Relaxed crystal structures

Ti5TaB3 (C2/m), relaxed in r2SCAN:
{"group": "C2/m", "cell": {"a": 9.86, "b": 7.298, "c": 8.053, "beta": 114.17}, "sites": [["Ti", "4g", 0, 0.2983, 0], ["Ti", "4i", 0.232, 0, 0.028], ["Ti", "4i", 0.4289, 0, 0.6307], ["Ti", "8j", 0.1694, 0.2006, 0.6657], ["Ta", "4i", 0.1018, 0, 0.3012], ["B", "2a", 0, 0, 0], ["B", "2c", 0, 0, 0.5], ["B", "4i", 0.3348, 0, 0.8362], ["B", "4i", 0.3375, 0, 0.3299]]}
